Relaxed surfaces of NiSnO3 (R32)

Miller indices refer to the conventional cell with roughly a = 5.2 Å, c = 14.2 Å. A slab's termination, or an adsorbate's site, needn't be the most stable one. Unless it was free, the lattice is the bulk crystal's, which may come from another functional.

A (01-12) slab with OH added as an adsorbate (1 H, 8 Ni, 25 O and 8 Sn atoms, net moment 1 μB), relaxed in r2SCAN with the first 20 atoms held:
42
Lattice="5.207 0 0 0 11.2002 0 0 0 20.3969" pbc="T T F"
O 0.803 0.601 5.915
O 0.803 6.201 5.914
O 1.781 3.457 5.958
O 1.781 9.057 5.958
Sn 2.459 1.547 6.348
Sn 2.459 7.147 6.347
Ni 0.099 4.402 6.355
Ni 0.099 10.002 6.355
O 4.155 2.751 6.916
O 4.155 8.351 6.916
O 3.648 5.573 6.955
O 3.648 11.173 6.955
Ni 5.199 1.203 7.756
Sn 2.634 3.992 7.781
Ni 5.199 6.803 7.756
Sn 2.634 9.592 7.781
O 1.829 2.059 8.263
O 0.824 4.842 8.251
O 1.829 7.659 8.263
O 0.824 10.442 8.251
O 4.399 1.178 9.624
O 3.425 3.932 9.615
O 4.425 6.689 9.623
O 3.439 9.53 9.626
Ni 2.656 1.986 10.089
Sn 0.034 4.75 10.11
Ni 2.588 7.561 10.136
Sn 0.019 10.423 10.118
O 1.091 3.154 10.819
O 1.578 0.412 10.895
O 1.028 8.796 10.915
O 1.542 6.007 10.978
Ni 2.673 4.348 11.504
Sn 5.056 7.212 11.535
Ni 2.699 9.959 11.513
O 3.37 2.473 11.75
Sn 5.199 1.604 11.793
O 4.37 5.266 11.91
O 4.378 10.908 11.903
O 3.391 8.143 11.958
O 0.667 1.971 13.59
H 1.631 2.007 13.559

A (01-12) slab with OH added as an adsorbate (1 H, 8 Ni, 25 O and 8 Sn atoms, net moment 1 μB), relaxed in r2SCAN with the first 20 atoms held:
42
Lattice="5.207 0 0 0 11.2002 0 0 0 20.3969" pbc="T T F"
O 0.803 0.601 5.915
O 0.803 6.201 5.914
O 1.781 3.457 5.958
O 1.781 9.057 5.958
Sn 2.459 1.547 6.348
Sn 2.459 7.147 6.347
Ni 0.099 4.402 6.355
Ni 0.099 10.002 6.355
O 4.155 2.751 6.916
O 4.155 8.351 6.916
O 3.648 5.573 6.955
O 3.648 11.173 6.955
Ni 5.199 1.203 7.756
Sn 2.634 3.992 7.781
Ni 5.199 6.803 7.756
Sn 2.634 9.592 7.781
O 1.829 2.059 8.263
O 0.824 4.842 8.251
O 1.829 7.659 8.263
O 0.824 10.442 8.251
O 4.435 1.114 9.629
O 4.448 6.724 9.633
O 3.433 9.536 9.643
O 3.382 3.974 9.691
Ni 2.595 1.971 10.134
Sn 0.029 4.779 10.103
Ni 2.619 7.568 10.135
Sn 0.036 10.38 10.122
O 1.038 3.182 10.879
O 1.571 6.011 10.919
O 1.061 8.801 10.949
O 1.559 0.418 10.979
Sn 5.077 1.637 11.543
Ni 2.714 9.97 11.544
Ni 2.685 4.379 11.582
Sn 5.095 7.213 11.561
O 3.399 2.579 11.94
O 4.394 5.3 11.914
O 4.387 10.933 11.941
O 3.435 8.17 11.966
O 2.088 4.593 13.238
H 2.875 4.499 13.791

A (01-12) slab (8 Ni, 24 O and 8 Sn atoms), relaxed in r2SCAN with the first 20 atoms held:
40
Lattice="5.207 0 0 0 11.2002 0 0 0 20.3969" pbc="T T F"
O 0.803 0.601 5.915
O 0.803 6.201 5.914
O 1.781 3.457 5.958
O 1.781 9.057 5.958
Sn 2.459 1.547 6.348
Sn 2.459 7.147 6.347
Ni 0.099 4.402 6.355
Ni 0.099 10.002 6.355
O 4.155 2.751 6.916
O 4.155 8.351 6.916
O 3.648 5.573 6.955
O 3.648 11.173 6.955
Ni 5.199 1.203 7.756
Sn 2.634 3.992 7.781
Ni 5.199 6.803 7.756
Sn 2.634 9.592 7.781
O 1.829 2.059 8.263
O 0.824 4.842 8.251
O 1.829 7.659 8.263
O 0.824 10.442 8.251
O 4.433 1.119 9.634
O 3.428 3.937 9.645
O 4.433 6.72 9.634
O 3.428 9.537 9.645
Ni 2.595 1.974 10.14
Sn 0.031 4.786 10.116
Ni 2.595 7.575 10.141
Sn 0.03 10.387 10.116
O 1.045 3.206 10.942
O 1.045 8.806 10.942
O 1.552 0.427 10.981
O 1.552 6.028 10.98
Sn 5.063 1.631 11.55
Ni 2.703 4.376 11.542
Sn 5.063 7.231 11.549
Ni 2.703 9.976 11.542
O 4.385 5.321 11.939
O 4.385 10.921 11.94
O 3.406 2.577 11.982
O 3.406 8.177 11.982

A (01-12) slab (8 Ni, 24 O and 8 Sn atoms), relaxed in HSE06+D4 with the first 20 atoms held:
40
Lattice="5.207 0 0 0 11.2002 0 0 0 20.3969" pbc="T T F"
O 0.803 0.601 5.915
O 0.803 6.201 5.914
O 1.781 3.457 5.958
O 1.781 9.057 5.958
Sn 2.459 1.547 6.348
Sn 2.459 7.147 6.347
Ni 0.099 4.402 6.355
Ni 0.099 10.002 6.355
O 4.155 2.751 6.916
O 4.155 8.351 6.916
O 3.648 5.573 6.955
O 3.648 11.173 6.955
Ni 5.199 1.203 7.756
Sn 2.634 3.992 7.781
Ni 5.199 6.803 7.756
Sn 2.634 9.592 7.781
O 1.829 2.059 8.263
O 0.824 4.842 8.251
O 1.829 7.659 8.263
O 0.824 10.442 8.251
O 4.425 1.105 9.615
O 3.435 3.94 9.622
O 4.425 6.705 9.615
O 3.435 9.54 9.622
Ni 2.59 1.965 10.122
Sn 0.026 4.782 10.096
Ni 2.59 7.565 10.122
Sn 0.026 10.382 10.096
O 1.023 3.204 10.923
O 1.023 8.804 10.923
O 1.526 0.434 10.962
O 1.526 6.034 10.962
Sn 5.058 1.629 11.497
Sn 5.058 7.229 11.497
Ni 2.706 4.384 11.561
Ni 2.706 9.984 11.561
O 4.397 5.336 11.913
O 4.397 10.936 11.913
O 3.425 2.564 11.965
O 3.425 8.164 11.965

A (01-12) slab with OH added as an adsorbate (1 H, 8 Ni, 25 O and 8 Sn atoms, net moment 1 μB), relaxed in HSE06+D4 with the first 20 atoms held:
42
Lattice="5.207 0 0 0 11.2002 0 0 0 20.3969" pbc="T T F"
O 0.803 0.601 5.915
O 0.803 6.201 5.914
O 1.781 3.457 5.958
O 1.781 9.057 5.958
Sn 2.459 1.547 6.348
Sn 2.459 7.147 6.347
Ni 0.099 4.402 6.355
Ni 0.099 10.002 6.355
O 4.155 2.751 6.916
O 4.155 8.351 6.916
O 3.648 5.573 6.955
O 3.648 11.173 6.955
Ni 5.199 1.203 7.756
Sn 2.634 3.992 7.781
Ni 5.199 6.803 7.756
Sn 2.634 9.592 7.781
O 1.829 2.059 8.263
O 0.824 4.842 8.251
O 1.829 7.659 8.263
O 0.824 10.442 8.251
O 4.375 1.178 9.636
O 3.428 3.924 9.596
O 4.42 6.669 9.604
O 3.448 9.53 9.601
Ni 2.649 1.988 10.067
Sn 0.03 4.739 10.088
Ni 2.584 7.549 10.118
Sn 0.019 10.403 10.098
O 1.083 3.141 10.774
O 1.562 0.409 10.856
O 1.016 8.785 10.897
O 1.518 6.002 10.959
Ni 2.663 4.354 11.479
Sn 5.053 7.2 11.482
Ni 2.702 9.954 11.495
Sn 5.187 1.585 11.725
O 3.355 2.447 11.698
O 4.37 5.267 11.87
O 3.416 8.129 11.935
O 4.386 10.9 11.87
O 0.643 1.986 13.51
H 1.604 1.986 13.494
